Relaxed surfaces of YSiGaAl (Cmcm)

Miller indices refer to the conventional cell with roughly a = 4.0 Å, b = 18.2 Å, c = 4.1 Å. A slab's termination, or an adsorbate's site, needn't be the most stable one. Unless it was free, the lattice is the bulk crystal's, which may come from another functional.

A (150) slab (8 Al, 8 Ga, 8 Si and 8 Y atoms), relaxed in r2SCAN:
32
Lattice="4.0965 0 0 0 13.6078 0 0 0 24.7489" pbc="T T F"
Al 3.072 4.473 7.597
Ga 1.024 9.81 7.863
Si 3.072 1.957 7.959
Y 3.072 7.73 8.363
Ga 3.072 11.026 8.393
Si 1.024 5.492 8.63
Y 1.024 13.329 8.569
Al 1.024 2.933 9.072
Al 3.072 1.37 10.496
Ga 1.024 6.995 10.538
Si 3.072 12.388 10.504
Y 3.072 4.707 11.037
Y 1.024 10.211 11.013
Ga 3.072 7.823 11.446
Si 1.024 2.482 11.586
Al 1.024 13.512 11.702
Al 3.072 12.053 13.047
Si 3.072 9.476 13.163
Ga 1.024 4.135 13.303
Y 3.072 1.746 13.736
Y 1.024 7.251 13.712
Ga 3.072 4.963 14.211
Si 1.024 13.178 14.245
Al 1.024 10.588 14.253
Al 3.072 9.025 15.677
Si 3.072 6.466 16.119
Y 3.072 12.236 16.18
Ga 1.024 0.932 16.356
Y 1.024 4.228 16.386
Si 1.024 10.001 16.79
Ga 3.072 2.148 16.886
Al 1.024 7.485 17.152

A (131) slab (10 Al, 10 Ga, 10 Si and 10 Y atoms), relaxed in r2SCAN:
40
Lattice="5.7492 0 0 -1.5037 10.1025 0 0 0 26.9573" pbc="T T F"
Si 0.56 10.017 7.613
Ga 0.23 3.789 7.711
Y 4.944 0.922 8.239
Ga 2.099 2.283 8.254
Al -0.943 8.107 8.314
Al 2.081 8.131 8.326
Y 3.429 5.09 8.525
Si 0.577 6.015 8.72
Ga 3.357 2.651 10.387
Si 3.46 8.889 10.395
Y 0.577 9.91 10.74
Al 2 6.838 10.867
Al -0.794 6.867 10.887
Y 0.598 3.875 11.025
Ga 4.999 1.059 11.2
Si 3.503 4.824 11.487
Si 0.64 7.691 12.876
Ga 0.604 1.426 13.139
Y 3.527 8.685 13.366
Al -0.783 5.652 13.475
Al 2.109 5.677 13.483
Y 3.548 2.644 13.592
Ga 0.723 9.903 13.819
Si 0.687 3.638 14.082
Si 3.573 6.505 15.47
Ga 3.58 0.168 15.757
Y 0.728 7.454 15.932
Al 2.12 4.463 16.07
Al 5.076 4.491 16.09
Y 0.75 1.419 16.217
Si 3.616 2.44 16.562
Ga 3.719 8.678 16.571
Si 0.75 5.314 18.237
Y 3.646 6.239 18.433
Al 2.269 3.222 18.644
Al 4.995 3.199 18.632
Y 3.635 0.305 18.718
Ga -0.773 9.046 18.703
Ga 1.097 7.54 19.247
Si 0.766 1.312 19.345

A (170) slab (10 Al, 10 Ga, 10 Si and 10 Y atoms), relaxed in r2SCAN:
40
Lattice="4.0965 0 0 0 16.8167 0 0 0 25.1961" pbc="T T F"
Al 1.024 14.471 7.645
Ga 1.024 4.506 7.743
Si 1.024 0.158 7.78
Y 3.072 2.361 7.856
Ga 3.072 5.674 8.398
Al 3.072 12.88 8.421
Si 3.072 10.278 8.584
Y 1.024 7.913 8.876
Ga 1.024 1.352 9.873
Al 1.024 11.006 9.881
Y 3.072 15.823 9.918
Si 1.024 13.546 10.054
Si 3.072 6.719 10.697
Ga 3.072 1.991 10.949
Y 1.024 4.447 10.894
Al 3.072 9.291 10.993
Ga 1.024 14.886 12.027
Al 1.024 7.57 12.052
Y 3.072 12.433 12.149
Si 1.024 10.112 12.286
Si 3.072 3.318 12.91
Y 1.024 0.997 13.048
Al 3.072 5.86 13.144
Ga 3.072 15.361 13.169
Al 1.024 4.139 14.203
Ga 1.024 11.439 14.247
Y 3.072 8.984 14.303
Si 1.024 6.711 14.499
Si 3.072 16.701 15.142
Al 3.072 2.424 15.315
Ga 3.072 12.079 15.323
Y 1.024 14.424 15.279
Y 3.072 5.517 16.321
Si 1.024 3.152 16.612
Al 1.024 0.55 16.775
Ga 1.024 7.756 16.798
Y 1.024 11.069 17.34
Si 3.072 13.272 17.416
Ga 3.072 8.924 17.453
Al 3.072 15.776 17.551

A (130) slab (8 Al, 8 Ga, 8 Si and 8 Y atoms), relaxed in r2SCAN with the first 12 atoms held:
32
Lattice="4.0965 0 0 0 10.9583 0 0 0 28.8041" pbc="T T F"
Y 1.024 1.557 12.07
Ga 1.024 9.342 12.387
Ga 3.072 10.347 13.053
Y 3.072 7.173 13.371
Al 3.072 3.826 13.573
Si 3.072 1.387 14.376
Si 1.024 5.117 14.428
Al 1.024 2.678 15.232
Y 1.024 10.288 15.434
Ga 1.024 7.114 15.751
Ga 3.072 8.12 16.417
Y 3.072 4.946 16.734
Si 3.072 6.029 7.855
Al 1.024 7.199 8.569
Y 1.024 3.912 8.87
Ga 1.024 0.329 9.138
Ga 3.072 1.641 9.217
Y 3.072 9.289 10.025
Al 3.072 5.971 10.344
Si 3.072 3.475 10.994
Si 1.024 7.296 11.154
Al 1.024 4.839 11.901
Al 3.072 1.665 16.903
Si 3.072 10.165 17.65
Si 1.024 3.028 17.81
Al 1.024 0.533 18.46
Y 1.024 8.173 18.78
Ga 1.024 4.862 19.587
Ga 3.072 6.175 19.666
Y 3.072 2.592 19.934
Al 3.072 10.263 20.235
Si 1.024 0.474 20.949

A (151) slab (20 Al, 20 Ga, 20 Si and 20 Y atoms), relaxed in r2SCAN:
80
Lattice="11.4983 0 0 1.3266 11.6235 0 0 0 26.9801" pbc="T T F"
Ga 11.25 4.93 7.772
Ga 1.361 3.117 8.189
Y 3.363 6.467 8.726
Y 9.139 6.612 8.684
Si 6.325 11.371 8.707
Si 12.056 11.367 8.745
Al 4.773 9.378 9.015
Si 12.017 7.192 9.054
Si 6.268 7.301 9.122
Al 2.054 9.363 9.073
Al 7.823 9.416 9.058
Al 10.567 9.385 9.061
Ga 9.142 3.732 9.424
Y 2.168 0.59 9.529
Ga 3.496 3.627 9.466
Y 7.937 0.604 9.574
Ga 10.878 1.944 9.859
Ga 5.013 1.778 10.013
Y 6.344 4.649 10.656
Y 0.626 4.719 10.861
Si 9.209 9.632 11.237
Si 3.457 9.66 11.232
Al 4.871 7.543 11.32
Al 7.756 7.542 11.3
Al 2.027 7.552 11.325
Al 10.697 7.569 11.329
Si 3.488 5.347 11.371
Si 9.25 5.409 11.359
Y 6.339 10.588 11.808
Y 12.098 10.568 11.827
Ga 6.348 1.758 12.044
Ga 0.531 1.763 12.094
Ga 2.209 0.074 12.493
Ga 8.013 0.072 12.465
Y 9.301 2.83 12.839
Y 3.568 2.809 12.871
Si 6.364 7.971 13.375
Si 6.446 3.64 13.522
Al 2.108 5.845 13.528
Al 4.967 5.778 13.452
Al 7.844 5.817 13.486
Al 10.73 5.806 13.495
Si 12.128 7.983 13.458
Si 0.712 3.653 13.605
Y 3.507 8.814 14.109
Y 9.273 8.794 14.141
Ga 4.867 11.549 14.487
Ga 10.561 11.552 14.515
Ga 6.544 9.86 14.887
Ga 12.226 9.866 14.937
Y 0.737 1.036 15.172
Y 6.476 1.055 15.154
Si 9.324 6.214 15.621
Si 3.588 6.277 15.61
Si 3.619 1.963 15.748
Si 9.365 1.992 15.743
Al 2.204 4.081 15.66
Al 5.048 4.071 15.655
Al 7.877 4.055 15.651
Al 10.819 4.082 15.68
Y 6.45 6.905 16.119
Y 12.23 6.974 16.325
Ga 2.063 9.845 16.967
Ga 7.696 9.68 17.121
Y 10.637 11.019 17.406
Ga 3.58 7.997 17.515
Y 4.907 11.034 17.451
Ga 9.432 7.891 17.556
Al 8.008 2.238 17.919
Al 10.751 2.208 17.922
Al 5.021 2.261 17.907
Si 0.808 4.323 17.858
Si 6.557 4.431 17.926
Al 2.303 2.246 17.965
Si 6.518 0.256 18.235
Si 0.751 0.252 18.273
Y 9.435 5.012 18.296
Y 3.713 5.156 18.254
Ga 5.715 8.507 18.791
Ga 7.324 6.693 19.208
